Relaxed structures from a DFT study of Si on Zr's site in HfZrO4 (P21)

They can include metastable forms and reference structures, such as a clean host or a free molecule. Learned potentials proposed many of the starting structures, and made any amorphous part.

A periodic cell (Hf16O64SiZr15, charge -2), relaxed in DD-RSH-CAM:
96
Lattice="-0.0046 0 10.5321 10.0993 0 5.2652 -0.0023 10.1551 5.266" pbc="T T T"
O 2.288 0.889 1.877
Si 1.707 2.545 2.335
O 5.232 1.25 3.828
O 0.181 6.383 3.827
O 0.064 1.141 4.038
O 7.86 0.738 4.521
O 2.852 5.787 4.542
O 2.861 0.717 4.554
Hf 3.876 2.507 5.09
Hf 1.141 0.025 5.439
Hf 1.154 5.065 5.443
O 2.197 3.275 5.934
O 7.158 3.207 5.957
O 2.227 8.4 6.022
O 4.856 1.243 6.444
O 9.808 1.156 6.405
O 4.887 6.332 6.452
O 4.856 3.797 6.71
O 2.186 0.741 7.177
O 7.214 0.714 7.189
O 2.201 5.827 7.18
O 7.247 5.791 7.19
Zr 6.227 2.503 7.725
Zr 1.187 2.537 7.767
Zr 1.184 7.595 7.76
Zr 6.261 7.577 7.756
Zr 8.961 0.047 8.077
Zr 8.96 4.992 8.068
Zr 3.855 5.065 8.073
Zr 3.878 10.143 8.088
O 2.881 3.277 8.624
O 7.874 3.252 8.6
O 2.856 8.367 8.627
O 7.912 8.372 8.618
O 0.17 1.278 9.133
O 5.167 1.252 9.079
O 0.145 6.312 9.106
O 5.19 6.335 9.091
O 0.236 3.778 9.313
O 5.233 3.8 9.348
O 0.2 8.824 9.344
O 5.22 8.864 9.373
O 10.019 3.974 9.555
O 2.815 0.762 9.798
O 7.787 0.772 9.784
O 2.818 5.833 9.809
O 7.842 5.904 9.795
Hf 3.901 2.506 10.349
Hf 8.925 2.498 10.372
Hf 3.849 7.592 10.376
Hf 8.921 7.603 10.355
Hf 1.143 0.021 10.738
Hf 1.127 5.048 10.738
Hf 6.25 5.065 10.699
Hf 6.241 10.136 10.717
O 2.248 3.287 11.281
O 7.277 3.317 11.281
O 2.215 8.374 11.268
O 7.267 8.364 11.262
O 4.903 1.266 11.712
O 4.889 6.336 11.714
O 9.919 6.346 11.727
O 9.904 1.298 11.817
O 4.92 3.81 11.954
O 4.891 8.864 12
O 9.968 8.86 12.002
O 9.98 3.815 12.05
O 7.246 0.751 12.437
O 2.207 5.813 12.452
O 7.247 5.823 12.453
Zr 6.248 2.534 13.009
Zr 1.171 7.633 12.995
Zr 6.258 7.614 13.019
Zr 8.917 5.049 13.337
Zr 3.887 5.073 13.311
Zr 3.833 10.13 13.328
Zr 8.911 0.029 13.357
O 3.07 3.152 13.756
O 7.914 3.287 13.905
O 2.852 8.34 13.909
O 7.906 8.369 13.902
O 5.211 6.347 14.357
O 5.246 3.815 14.617
O 0.167 8.91 14.623
O 5.2 8.871 14.641
O 7.876 5.842 15.085
Hf 3.854 7.585 15.645
Hf 8.918 7.604 15.627
Hf 8.935 2.541 15.677
Hf 6.24 5.041 15.986
Hf 6.22 10.122 15.978
O 7.257 8.356 16.532
O 9.637 3.995 16.963
O 9.98 6.43 16.994
O 9.926 8.927 17.232
O 4.892 8.861 17.274
